Relaxed structures from a DFT study of the intrinsic stacking fault on (111) in a random fcc Ag0.917In0.083 alloy

They can include metastable forms and reference structures, such as a clean host or a free molecule. Learned potentials proposed many of the starting structures, and made any amorphous part.

The alloy (Ag66In6), relaxed in r2SCAN:
72
Lattice="8.7672 -5.0618 0 0 10.1235 0 -1.4612 0.8436 14.341" pbc="T T T"
In 7.299 4.296 1.116
Ag 5.822 -3.339 1.213
Ag 1.472 -0.831 1.215
Ag 4.387 -0.846 1.223
Ag 7.308 -0.843 1.202
Ag 0.017 1.732 1.21
Ag 2.923 1.709 1.223
Ag 5.829 1.673 1.19
Ag 1.467 4.23 1.209
Ag 4.358 4.236 1.202
Ag 0.011 6.732 1.192
Ag 2.92 6.753 1.209
Ag 7.3 -2.532 3.596
Ag 0.017 0.025 3.602
Ag 2.922 0 3.603
Ag 5.821 -0.024 3.588
Ag 1.464 2.532 3.593
Ag 4.357 2.526 3.596
In 7.313 2.533 3.587
Ag 0.02 5.039 3.591
Ag 2.922 5.06 3.596
Ag 5.826 5.081 3.604
Ag 1.491 7.595 3.592
Ag 4.376 7.592 3.601
Ag 5.825 -1.731 5.988
Ag 1.46 0.828 5.975
Ag 4.351 0.827 5.993
Ag 0.005 3.328 5.965
Ag 2.93 3.36 5.965
Ag 5.829 3.38 5.995
Ag 1.489 5.909 5.975
Ag 4.388 5.901 5.975
Ag 7.303 5.894 5.984
Ag 0.018 8.445 5.998
Ag 2.925 8.431 5.985
In 7.285 0.773 6.062
Ag 4.38 -0.859 8.377
Ag 7.283 -0.897 8.417
Ag 1.473 -0.843 8.364
Ag -0.009 1.657 8.364
Ag 2.928 1.659 8.367
Ag 5.819 1.683 8.39
In 1.48 4.203 8.378
Ag 4.399 4.221 8.363
Ag 7.306 4.23 8.365
Ag 5.84 6.731 8.368
Ag 0.018 6.771 8.391
Ag 2.94 6.766 8.369
Ag 4.395 -2.528 10.749
Ag 0.007 0.005 10.739
Ag 2.939 -0.007 10.738
Ag 7.298 -2.538 10.767
Ag 5.832 -0.017 10.768
Ag 1.457 2.528 10.762
Ag 4.361 2.535 10.76
In 7.296 2.532 10.779
Ag -0.005 5.054 10.783
Ag 2.933 5.073 10.768
Ag 5.832 5.077 10.75
Ag 1.492 7.598 10.768
Ag 7.314 -4.198 13.113
Ag 2.94 -1.688 13.145
Ag 5.848 -1.68 13.149
In 1.483 0.855 13.148
Ag 4.359 5.934 13.109
Ag 4.405 0.844 13.157
Ag 7.303 0.833 13.177
Ag -0.004 3.404 13.16
Ag 2.923 3.408 13.152
Ag 5.835 3.375 13.152
Ag 1.457 5.92 13.157
Ag 0.007 8.432 13.17

The alloy (Ag66In6), relaxed in r2SCAN:
72
Lattice="8.7672 -5.0618 0 0 10.1235 0 0 -1.6873 14.3342" pbc="T T T"
Ag 7.295 -4.19 1.193
Ag 2.954 -1.695 1.218
Ag 5.847 -1.685 1.2
Ag 7.271 0.846 1.174
Ag 1.459 0.88 1.212
Ag 4.381 0.861 1.206
Ag -0.001 3.372 1.188
Ag 2.925 3.387 1.206
Ag 5.813 3.385 1.205
In 8.756 3.384 1.209
Ag 1.502 5.908 1.177
Ag 4.399 5.911 1.194
In 8.764 0.044 3.527
Ag 8.764 -5.054 3.601
Ag 4.393 -2.529 3.595
Ag 7.287 -2.548 3.587
Ag 2.931 0.004 3.592
Ag 5.813 0.003 3.583
Ag 1.477 2.521 3.593
Ag 4.375 2.533 3.594
Ag 7.268 2.549 3.616
Ag 2.954 5.076 3.586
Ag 5.838 5.065 3.6
Ag 1.491 7.616 3.612
Ag 7.288 -4.256 5.991
Ag 2.925 -1.699 5.981
Ag 5.814 -1.7 5.986
In 8.755 -1.739 6.032
Ag 1.468 0.799 5.972
Ag 4.391 0.831 5.972
Ag 7.288 0.849 5.984
Ag 2.952 3.381 5.97
Ag 5.846 3.373 5.986
Ag 8.765 3.367 5.985
Ag 1.477 5.911 5.982
Ag 4.385 5.903 5.987
Ag 5.842 -3.39 8.375
Ag 8.745 -3.415 8.407
Ag 1.451 -0.868 8.367
Ag 4.39 -0.87 8.366
Ag 7.28 -0.85 8.378
In 2.938 1.679 8.385
Ag 5.862 1.688 8.364
Ag 8.764 1.7 8.353
Ag 1.48 4.24 8.378
Ag 4.403 4.233 8.375
Ag 7.302 4.204 8.374
Ag 2.929 6.751 8.357
Ag 4.397 -2.544 10.731
Ag 1.458 7.597 10.736
Ag 8.757 -5.067 10.764
Ag 7.292 -2.549 10.763
Ag 2.918 -0.002 10.761
Ag 5.821 -0.001 10.759
In 8.753 -0.005 10.766
Ag 1.46 2.524 10.778
Ag 4.398 2.542 10.778
Ag 7.293 2.545 10.753
Ag 2.953 5.061 10.759
Ag 5.855 5.06 10.759
Ag 7.303 -4.209 13.142
In 2.939 -1.682 13.134
Ag 5.86 -1.69 13.143
Ag 1.453 0.866 13.148
Ag 4.393 0.871 13.146
Ag 7.285 0.857 13.146
Ag 5.845 3.385 13.14
Ag 8.747 3.4 13.128
Ag 1.478 5.891 13.143
Ag 4.404 5.89 13.136
Ag -0.001 3.359 13.164
Ag 2.934 3.37 13.151

The alloy (Ag66In6), relaxed in r2SCAN:
72
Lattice="8.7672 -5.0618 0 0 10.1235 0 1.4612 0.8436 14.3393" pbc="T T T"
In 8.746 3.436 1.123
Ag 5.843 -1.686 1.194
Ag 8.759 -1.676 1.198
Ag 7.276 0.832 1.175
Ag 1.457 0.89 1.205
Ag 4.383 0.857 1.211
Ag 2.916 3.391 1.206
Ag 5.809 3.39 1.188
Ag 1.472 5.897 1.196
Ag 4.381 5.911 1.194
Ag 7.284 5.948 1.186
Ag 2.942 8.427 1.204
Ag 8.76 -3.368 3.589
Ag 4.379 -0.851 3.583
Ag 7.279 -0.87 3.582
Ag 2.916 1.678 3.587
Ag 5.802 1.682 3.591
In 8.715 1.659 3.588
Ag 1.468 4.186 3.582
Ag 4.384 4.214 3.578
Ag 7.28 4.249 3.59
Ag 2.945 6.74 3.589
Ag 5.844 6.75 3.58
Ag 1.469 9.298 3.585
Ag 5.853 -1.695 5.98
Ag 8.763 -1.718 5.991
Ag 1.46 0.83 5.974
Ag 4.376 0.825 5.973
Ag 7.272 0.824 6.004
Ag 2.927 3.329 5.962
Ag 5.854 3.36 5.968
Ag 8.766 3.385 5.974
In 1.512 5.873 6.047
Ag 4.433 5.912 5.966
Ag 7.322 5.903 5.976
Ag 2.945 8.445 5.975
Ag 1.462 9.293 8.346
Ag 8.772 -3.386 8.372
Ag 7.309 -0.859 8.375
Ag 4.401 -0.842 8.362
Ag 2.916 1.662 8.363
Ag 5.851 1.66 8.369
Ag 8.749 1.684 8.368
Ag 1.445 4.186 8.405
In 4.405 4.213 8.381
Ag 7.328 4.216 8.359
Ag 2.956 6.776 8.39
Ag 5.877 6.763 8.378
Ag 2.923 0.005 10.729
Ag 5.862 -0.012 10.74
Ag 8.752 5.079 10.746
In 1.449 7.592 10.749
Ag 7.322 -2.528 10.761
Ag 8.756 -0.014 10.768
Ag 1.455 2.536 10.753
Ag 4.382 2.531 10.759
Ag 7.284 2.53 10.759
Ag 2.929 5.053 10.784
Ag 5.864 5.071 10.784
Ag 4.421 7.592 10.758
Ag 5.863 -1.706 13.146
Ag 8.764 -1.67 13.146
Ag 7.317 0.842 13.148
Ag 1.436 0.89 13.099
In 4.4 0.853 13.139
Ag 8.736 3.382 13.129
Ag 7.301 5.922 13.142
Ag 2.936 8.411 13.131
Ag 2.912 3.406 13.156
Ag 5.846 3.403 13.152
Ag 1.461 5.895 13.162
Ag 4.391 5.905 13.16

The alloy (Ag66In6), relaxed in r2SCAN:
72
Lattice="8.7672 -5.0618 0 0 10.1235 0 -1.4612 0.8436 14.3472" pbc="T T T"
In -0.01 8.514 1.104
Ag 7.289 -4.174 1.189
Ag 2.949 -1.689 1.2
Ag 5.846 -1.684 1.186
Ag 7.287 0.837 1.169
Ag 1.468 0.896 1.211
Ag 4.39 0.86 1.21
Ag -0.004 3.389 1.184
Ag 2.923 3.39 1.208
Ag 5.814 3.392 1.184
Ag 1.476 5.9 1.177
Ag 4.385 5.911 1.192
Ag 7.269 -0.868 3.556
Ag 1.48 -0.812 3.586
Ag 4.376 -0.841 3.579
Ag -0.009 1.696 3.578
Ag 2.925 1.691 3.589
Ag 5.813 1.691 3.581
Ag 1.472 4.202 3.572
Ag 4.38 4.222 3.579
Ag 7.281 4.249 3.585
Ag 2.947 6.75 3.585
In -0.005 6.766 3.57
Ag 5.832 6.75 3.57
Ag 7.272 -2.574 5.963
Ag 0 0 5.97
Ag 2.922 -0.009 5.972
Ag 5.799 -0.017 5.979
Ag 1.475 2.494 5.96
Ag 4.384 2.523 5.967
Ag 7.282 2.553 5.982
In -0.059 5.003 6.002
Ag 2.945 5.05 5.971
Ag 5.841 5.059 5.963
Ag 1.475 7.611 5.984
Ag 4.376 7.585 5.969
Ag 5.83 1.668 8.348
Ag 7.314 4.228 8.338
Ag 4.373 -0.865 8.37
Ag 7.268 -0.866 8.394
Ag 2.938 1.641 8.359
Ag -0.003 1.659 8.366
Ag 4.426 4.212 8.364
Ag 5.849 6.74 8.363
Ag 0.005 6.752 8.356
Ag 2.951 6.756 8.375
Ag 1.465 9.268 8.356
In 1.533 4.178 8.459
Ag 0.003 0.002 10.739
Ag 2.938 -0.021 10.74
In 7.302 2.527 10.734
Ag 5.844 5.078 10.746
Ag 4.402 -2.531 10.763
Ag 7.301 -2.524 10.751
Ag 5.828 -0.019 10.761
Ag 1.461 2.513 10.785
Ag 4.367 2.522 10.754
Ag 0.004 5.055 10.783
Ag 2.956 5.078 10.806
Ag 1.496 7.584 10.755
Ag 7.289 -4.164 13.102
Ag 5.843 -1.671 13.149
In 1.48 0.846 13.147
Ag 7.304 0.834 13.149
Ag 5.822 3.376 13.127
Ag 0.02 8.412 13.129
Ag 2.941 8.417 13.147
Ag 4.398 0.842 13.152
Ag -0.005 3.406 13.161
Ag 2.93 3.401 13.16
Ag 1.472 5.901 13.164
Ag 4.387 5.923 13.151

The alloy (Ag66In6), relaxed in r2SCAN:
72
Lattice="8.7672 -5.0618 0 0 10.1235 0 0 -1.6873 14.3404" pbc="T T T"
In 8.756 3.445 1.112
Ag 7.285 -4.18 1.193
Ag 2.951 -1.688 1.204
Ag 5.846 -1.683 1.198
Ag 7.288 0.835 1.178
Ag 1.466 0.888 1.214
Ag 4.392 0.856 1.205
Ag -0.001 3.384 1.184
Ag 2.924 3.389 1.194
Ag 5.813 3.39 1.187
Ag 1.482 5.894 1.18
Ag 4.387 5.908 1.193
Ag 5.839 -3.375 3.577
Ag 8.761 -3.374 3.579
Ag 7.284 -0.866 3.568
Ag 1.484 -0.823 3.59
Ag 4.385 -0.842 3.583
Ag 2.928 1.688 3.581
Ag 5.818 1.687 3.579
Ag 1.483 4.195 3.571
Ag 4.383 4.216 3.576
Ag 7.282 4.238 3.59
In 0.006 6.746 3.582
Ag 2.956 6.748 3.58
Ag 1.467 2.487 5.949
Ag 8.765 -5.073 5.97
Ag 7.284 -2.571 5.962
Ag 4.388 -2.533 5.962
Ag 2.926 -0.015 5.964
Ag 5.816 -0.015 5.971
Ag 4.393 2.519 5.952
Ag 7.288 2.54 5.98
Ag 2.95 5.063 5.958
Ag 5.845 5.056 5.959
Ag 1.483 7.606 5.982
In 8.756 -0.071 6.052
Ag 7.294 -4.238 8.349
Ag 8.745 -1.753 8.396
Ag 2.932 -1.682 8.353
Ag 5.837 -1.701 8.361
Ag 1.448 0.814 8.35
Ag 4.395 0.819 8.353
Ag 7.283 0.856 8.367
In 2.944 3.352 8.371
Ag 5.865 3.373 8.355
Ag 1.485 5.943 8.365
Ag 4.399 5.922 8.35
Ag 0 8.445 8.365
Ag 8.759 -5.049 10.74
Ag 4.398 -2.539 10.735
Ag 2.921 0.013 10.733
Ag 5.819 -0.001 10.748
In 8.748 0.007 10.745
Ag 7.29 2.549 10.748
Ag 1.464 7.609 10.736
Ag 7.29 -2.556 10.763
Ag 1.463 2.509 10.78
Ag 4.399 2.525 10.776
Ag 2.951 5.07 10.76
Ag 5.856 5.062 10.756
In 2.938 -1.674 13.128
Ag 5.859 -1.688 13.15
Ag 8.766 -1.698 13.149
Ag 7.277 0.849 13.132
Ag 4.39 0.868 13.148
Ag 5.841 3.39 13.14
Ag 8.742 3.427 13.096
Ag 1.478 5.881 13.132
Ag 4.402 5.89 13.148
Ag 7.3 -4.206 13.15
Ag 1.453 0.866 13.151
Ag 2.933 3.372 13.151

The alloy (Ag66In6), relaxed in r2SCAN:
72
Lattice="8.7672 -5.0618 0 0 10.1235 0 1.4612 0.8436 14.3414" pbc="T T T"
In 8.748 3.447 1.102
Ag 5.846 -1.685 1.197
Ag 8.764 -1.678 1.188
Ag 7.291 0.835 1.175
Ag 1.466 0.889 1.209
Ag 4.389 0.856 1.206
Ag 2.922 3.388 1.19
Ag 5.815 3.391 1.185
Ag 1.48 5.892 1.17
Ag 4.384 5.907 1.195
Ag 7.282 5.949 1.192
Ag 2.947 8.437 1.202
Ag 8.759 -3.375 3.581
Ag 7.282 -0.867 3.568
Ag 4.384 -0.844 3.584
Ag 2.927 1.687 3.575
Ag 5.818 1.688 3.576
In 8.765 1.686 3.572
Ag 1.479 4.194 3.566
Ag 4.382 4.215 3.574
Ag 7.282 4.242 3.588
Ag 2.951 6.746 3.578
Ag 5.837 6.748 3.579
Ag 1.477 9.302 3.589
Ag 1.468 2.483 5.944
Ag 4.393 2.516 5.949
Ag 7.285 -2.571 5.964
In 8.755 -0.075 6.042
Ag 2.924 -0.014 5.96
Ag 5.815 -0.013 5.973
Ag 7.29 2.54 5.982
Ag 2.95 5.059 5.955
Ag 5.848 5.057 5.963
Ag 8.764 5.052 5.972
Ag 1.477 7.599 5.979
Ag 4.386 7.588 5.965
Ag 1.453 0.816 8.347
Ag 4.39 0.817 8.348
Ag 5.861 3.378 8.349
Ag 8.767 3.387 8.348
Ag 4.402 5.921 8.348
Ag 7.301 5.893 8.348
Ag 2.932 8.438 8.346
Ag 5.838 -1.703 8.356
Ag 8.744 -1.737 8.395
Ag 7.283 0.842 8.371
In 2.94 3.364 8.363
Ag 1.479 5.924 8.369
Ag 8.753 -3.38 10.748
Ag 4.388 -0.86 10.723
Ag 2.913 1.679 10.737
Ag 5.841 1.696 10.733
Ag 7.3 4.245 10.744
Ag 2.954 6.749 10.743
Ag 5.85 6.748 10.741
Ag 1.468 9.292 10.734
Ag 7.293 -0.86 10.755
In 8.775 1.693 10.756
Ag 1.462 4.205 10.764
Ag 4.401 4.235 10.764
Ag 5.853 -1.708 13.145
Ag 8.762 -1.674 13.146
Ag 1.438 0.896 13.095
In 4.396 0.858 13.127
Ag 2.917 3.403 13.148
Ag 5.856 3.403 13.147
Ag 8.754 3.384 13.122
Ag 1.477 5.898 13.143
Ag 4.395 5.905 13.139
Ag 7.298 5.921 13.138
Ag 2.939 8.412 13.115
Ag 7.32 0.841 13.162

The alloy (Ag66In6), relaxed in r2SCAN:
72
Lattice="8.7672 -5.0618 0 0 10.1235 0 -1.4612 0.8436 14.3414" pbc="T T T"
Ag 7.302 -0.853 1.217
Ag 4.374 -0.835 1.213
Ag -0.006 1.66 1.206
Ag 2.93 1.675 1.216
Ag 5.849 1.704 1.227
In 1.469 4.212 1.194
Ag 4.415 4.218 1.207
Ag 7.311 4.219 1.209
Ag 5.862 6.732 1.186
Ag -0.013 6.766 1.195
Ag 2.923 6.762 1.186
Ag 1.447 9.285 1.202
In 4.401 -2.52 3.587
Ag 7.323 -2.535 3.6
Ag -0.005 0.012 3.602
Ag 2.915 0.027 3.603
Ag 5.851 0.027 3.602
Ag 1.461 2.518 3.602
Ag 4.393 2.529 3.604
Ag 7.3 2.546 3.593
Ag 2.941 5.043 3.581
Ag 5.863 5.046 3.602
Ag -0.023 5.063 3.579
Ag 1.438 7.642 3.555
In 1.449 5.98 5.908
Ag 7.309 -4.214 5.987
Ag 5.854 -1.672 6.001
Ag 2.929 -1.64 6.005
Ag 1.458 0.854 5.977
Ag 4.385 0.858 5.989
Ag 7.276 0.857 5.977
Ag -0.016 3.366 5.968
Ag 2.938 3.368 5.971
Ag 5.847 3.379 5.985
Ag 4.411 5.908 5.995
Ag -0.021 8.476 5.986
Ag 5.844 -3.371 8.376
Ag 4.388 -0.843 8.375
Ag 7.279 -0.845 8.374
Ag -0.024 1.664 8.362
Ag 2.938 1.666 8.361
Ag 5.845 1.687 8.366
In 1.459 4.219 8.378
Ag 4.412 4.221 8.372
Ag 7.298 4.219 8.37
Ag -0.024 6.772 8.382
Ag 2.94 6.773 8.384
Ag 1.453 9.281 8.369
Ag 2.928 -0.045 10.741
Ag 5.851 -0.012 10.744
Ag 4.409 2.531 10.748
Ag 7.276 -2.547 10.764
In 1.442 2.459 10.848
Ag 7.307 2.528 10.753
Ag -0.015 5.07 10.775
Ag 2.941 5.075 10.78
Ag 5.845 5.06 10.754
Ag 1.458 7.583 10.762
Ag 4.383 7.579 10.76
Ag -0.024 10.08 10.758
Ag 5.856 -1.716 13.145
Ag 7.32 0.846 13.129
Ag 5.853 3.396 13.146
Ag 1.477 5.913 13.148
Ag -0.005 8.423 13.145
Ag 2.917 8.408 13.143
Ag 1.438 0.791 13.196
In 4.396 0.829 13.164
Ag -0.013 3.365 13.169
Ag 2.939 3.398 13.177
Ag 4.395 5.906 13.153
Ag 7.298 5.89 13.153

The alloy (Ag66In6), relaxed in r2SCAN:
72
Lattice="8.7672 -5.0618 0 0 10.1235 0 0 -1.6873 14.3404" pbc="T T T"
Ag 7.322 -4.212 1.174
Ag 2.915 -1.7 1.21
Ag 5.843 -1.701 1.217
Ag 8.741 -1.686 1.202
Ag 1.445 0.825 1.202
Ag 4.386 0.827 1.214
Ag 7.32 0.852 1.215
In 2.903 3.368 1.205
Ag 5.873 3.366 1.191
Ag 1.445 5.931 1.187
Ag 4.386 5.927 1.17
Ag 0.011 8.436 1.194
Ag 4.371 -2.501 3.6
Ag 7.317 -2.506 3.597
Ag 0.02 0.002 3.595
Ag 2.923 -0.009 3.585
Ag 5.854 -0.005 3.598
Ag 8.76 0.014 3.589
Ag 1.438 2.519 3.583
Ag 4.407 2.494 3.585
Ag 7.321 2.514 3.6
Ag 2.9 5.128 3.554
In 5.866 5.084 3.58
Ag 1.449 7.612 3.601
In 2.911 3.445 5.898
Ag 7.315 -4.206 5.998
Ag 2.921 -1.676 5.98
Ag 5.849 -1.672 5.986
Ag 8.738 -1.672 5.979
Ag 1.444 0.834 5.97
Ag 4.405 0.83 5.969
Ag 7.31 0.846 5.988
Ag 5.872 3.374 5.992
Ag 1.439 5.946 5.988
Ag 4.389 5.949 6.001
Ag 0.001 8.442 5.991
Ag 5.851 -3.375 8.369
Ag 8.741 -3.375 8.371
Ag 1.437 -0.864 8.36
Ag 4.406 -0.864 8.36
Ag 7.308 -0.845 8.368
In 2.928 1.69 8.368
Ag 5.878 1.688 8.371
Ag 8.762 1.688 8.373
Ag 1.439 4.24 8.382
Ag 4.405 4.241 8.379
Ag 7.306 4.22 8.374
Ag 2.916 6.749 8.371
Ag 4.389 -2.576 10.737
Ag 7.314 -2.543 10.745
Ag 5.873 0.001 10.747
Ag 8.735 -5.077 10.763
In 2.911 -0.07 10.838
Ag 1.443 2.539 10.772
Ag 4.405 2.542 10.77
Ag 7.309 2.528 10.758
Ag 5.847 5.047 10.757
Ag 0.002 5.058 10.753
Ag 2.922 5.053 10.766
Ag 1.44 7.554 10.757
Ag 7.312 -4.243 13.142
Ag 7.324 0.859 13.142
Ag 0.015 3.375 13.141
Ag 2.921 3.385 13.141
Ag 5.855 3.377 13.14
Ag 1.455 5.893 13.14
Ag 4.376 5.883 13.14
Ag 2.898 -1.739 13.195
In 5.86 -1.701 13.162
Ag 1.432 0.838 13.159
Ag 4.4 0.868 13.159
Ag 8.763 3.359 13.151

The alloy (Ag66In6), relaxed in r2SCAN:
72
Lattice="8.7672 -5.0618 0 0 10.1235 0 1.4612 0.8436 14.3472" pbc="T T T"
Ag 7.34 5.889 1.143
Ag 5.844 -1.67 1.164
Ag 8.751 -1.678 1.195
Ag 1.46 0.828 1.203
Ag 4.387 0.842 1.21
Ag 7.321 0.865 1.209
In 2.918 3.379 1.215
Ag 5.879 3.383 1.194
Ag 8.786 3.375 1.186
Ag 1.444 5.925 1.188
Ag 4.387 5.912 1.166
Ag 2.917 8.43 1.198
In 5.917 6.789 3.49
Ag 8.81 -3.368 3.585
Ag 4.381 -0.815 3.583
Ag 7.321 -0.797 3.59
Ag 2.931 1.678 3.611
Ag 5.848 1.699 3.593
Ag 8.757 1.709 3.579
Ag 1.447 4.238 3.601
Ag 4.389 4.215 3.593
Ag 7.335 4.212 3.574
Ag 2.884 6.772 3.555
Ag 1.465 9.288 3.586
In 4.325 5.964 5.947
Ag 8.767 -1.68 5.982
Ag 5.858 -1.65 5.989
Ag 1.457 0.846 5.986
Ag 4.383 0.844 5.979
Ag 7.306 0.852 5.977
Ag 2.899 3.352 5.967
Ag 5.859 3.356 5.965
Ag 8.76 3.382 5.98
Ag 1.415 5.922 5.97
Ag 7.328 5.917 5.978
Ag 2.888 8.48 5.986
Ag 8.764 -3.378 8.37
Ag 4.375 -0.852 8.371
Ag 7.309 -0.847 8.36
Ag 2.898 1.657 8.364
Ag 5.864 1.655 8.363
Ag 8.759 1.685 8.37
Ag 1.429 4.214 8.368
In 4.379 4.201 8.379
Ag 7.331 4.217 8.364
Ag 2.885 6.773 8.393
Ag 5.856 6.765 8.377
Ag 1.449 9.279 8.379
Ag 7.306 -2.547 10.741
Ag 5.851 -0.052 10.738
Ag 8.773 -0.016 10.739
Ag 7.332 2.533 10.749
Ag 2.905 -0.044 10.76
Ag 1.43 2.513 10.765
In 4.373 2.453 10.845
Ag 2.903 5.068 10.78
Ag 5.859 5.067 10.772
Ag 8.769 5.056 10.757
Ag 1.463 7.589 10.763
Ag 4.38 7.578 10.765
Ag 5.839 -1.718 13.135
Ag 8.775 -1.714 13.136
Ag 1.464 0.826 13.146
In 7.325 0.841 13.149
Ag 8.786 3.394 13.149
Ag 1.475 5.907 13.144
Ag 4.382 5.915 13.147
Ag 7.317 5.91 13.132
Ag 2.92 8.42 13.147
Ag 4.367 0.79 13.195
Ag 2.9 3.373 13.169
Ag 5.864 3.399 13.167

The alloy (Ag66In6), relaxed in r2SCAN:
72
Lattice="8.7672 -5.0618 0 0 10.1235 0 -1.4612 0.8436 14.3393" pbc="T T T"
Ag 7.325 -4.228 1.166
Ag 5.843 -1.687 1.192
Ag 1.446 0.827 1.204
Ag 4.384 0.838 1.221
Ag 7.324 0.856 1.21
Ag -0.022 3.375 1.191
In 2.91 3.376 1.201
Ag 5.882 3.375 1.193
Ag 1.45 5.919 1.182
Ag 4.39 5.914 1.167
Ag 0.016 8.433 1.189
Ag 2.916 8.431 1.197
Ag 2.906 6.781 3.545
In 5.866 -3.37 3.569
Ag 1.466 -0.832 3.578
Ag 4.377 -0.819 3.587
Ag 7.312 -0.816 3.582
Ag 0.022 1.689 3.591
Ag 2.923 1.674 3.605
Ag 5.862 1.685 3.588
Ag 1.443 4.221 3.582
Ag 4.417 4.191 3.56
Ag 7.338 4.204 3.572
Ag 0.003 6.764 3.575
Ag -0.034 5.082 5.946
In 2.973 5.094 5.904
Ag 4.389 -2.485 5.988
Ag 7.315 -2.516 5.982
Ag 0.016 0.003 5.974
Ag 2.922 0.013 5.976
Ag 5.837 0.018 5.977
Ag 1.46 2.52 5.976
Ag 4.406 2.522 5.975
Ag 7.314 2.538 5.971
Ag 5.894 5.055 5.984
Ag 1.457 7.624 5.96
Ag 5.845 -3.371 8.372
Ag 4.378 -0.834 8.364
Ag 7.263 -0.839 8.36
Ag -0.026 1.656 8.36
Ag 2.93 1.669 8.365
Ag 5.84 1.694 8.367
In 1.409 4.246 8.362
Ag 4.406 4.227 8.361
Ag 7.306 4.217 8.371
Ag -0.027 6.776 8.368
Ag 2.929 6.781 8.369
Ag 1.454 9.273 8.361
Ag 2.919 -0.046 10.746
Ag 5.844 -0.013 10.739
Ag 4.403 2.54 10.746
Ag 4.378 7.576 10.744
Ag 7.27 -2.547 10.763
In 1.44 2.469 10.828
Ag 7.304 2.529 10.756
Ag -0.03 5.073 10.775
Ag 2.933 5.07 10.754
Ag 5.842 5.056 10.756
Ag 1.453 7.581 10.752
Ag -0.022 10.081 10.764
Ag 5.846 -1.716 13.137
Ag 7.317 0.846 13.142
Ag 5.863 3.393 13.143
Ag 1.461 5.915 13.128
Ag 4.391 5.906 13.13
Ag 7.301 5.889 13.148
Ag -0.003 8.419 13.144
Ag 2.912 8.405 13.133
Ag 1.436 0.797 13.191
In 4.4 0.834 13.15
Ag -0.031 3.367 13.161
Ag 2.936 3.399 13.158

The alloy (Ag66In6), relaxed in r2SCAN:
72
Lattice="8.7672 -5.0618 0 0 10.1235 0 0 -1.6873 14.3342" pbc="T T T"
Ag 7.321 -4.229 1.173
Ag 2.913 -1.682 1.187
Ag 5.841 -1.686 1.19
Ag 8.744 -1.687 1.192
Ag 1.448 0.829 1.198
Ag 4.381 0.839 1.215
Ag 7.319 0.857 1.22
In 2.908 3.379 1.185
Ag 5.875 3.375 1.192
Ag 1.448 5.924 1.188
Ag 4.382 5.912 1.173
Ag 0.01 8.438 1.192
Ag 2.9 6.79 3.544
In 5.86 -3.366 3.566
Ag 1.457 -0.83 3.577
Ag 4.374 -0.819 3.584
Ag 7.312 -0.817 3.585
Ag 0.017 1.687 3.588
Ag 2.919 1.675 3.598
Ag 5.852 1.685 3.595
Ag 8.765 1.702 3.576
Ag 1.435 4.224 3.573
Ag 4.402 4.196 3.573
Ag 7.325 4.203 3.576
In 2.91 5.113 5.919
Ag 4.39 -2.486 5.98
Ag 7.313 -2.518 5.979
Ag 0.001 0.001 5.965
Ag 2.92 0.007 5.966
Ag 5.848 0.012 5.971
Ag 8.736 0.013 5.965
Ag 1.444 2.526 5.967
Ag 4.399 2.525 5.969
Ag 7.308 2.533 5.964
Ag 5.874 5.055 5.981
Ag 1.443 7.631 5.96
Ag 1.423 0.826 8.335
Ag 4.414 0.82 8.339
Ag 7.297 -4.22 8.357
Ag 2.919 -1.695 8.35
Ag 5.853 -1.691 8.359
Ag 8.735 -1.69 8.368
Ag 7.315 0.842 8.356
In 2.919 3.33 8.424
Ag 5.877 3.36 8.365
Ag 8.76 3.371 8.351
Ag 1.443 5.922 8.364
Ag 4.4 5.915 8.358
Ag 8.735 -5.072 10.746
Ag 4.381 -2.567 10.739
Ag 7.303 -2.548 10.745
In 2.911 -0.01 10.742
Ag 5.877 0.008 10.733
Ag 5.848 5.05 10.745
Ag 1.426 2.528 10.778
Ag 4.425 2.529 10.775
Ag 7.321 2.525 10.757
Ag 0.002 5.06 10.751
Ag 2.922 5.064 10.763
Ag 1.45 7.565 10.758
Ag 7.316 -4.245 13.14
Ag 1.44 0.831 13.14
Ag 4.4 0.858 13.143
Ag 7.326 0.859 13.149
Ag 0.015 3.377 13.142
Ag 2.922 3.39 13.121
Ag 5.856 3.379 13.134
Ag 1.458 5.896 13.143
Ag 4.375 5.883 13.138
Ag 0.001 8.425 13.145
Ag 2.902 -1.713 13.157
In 5.861 -1.692 13.151
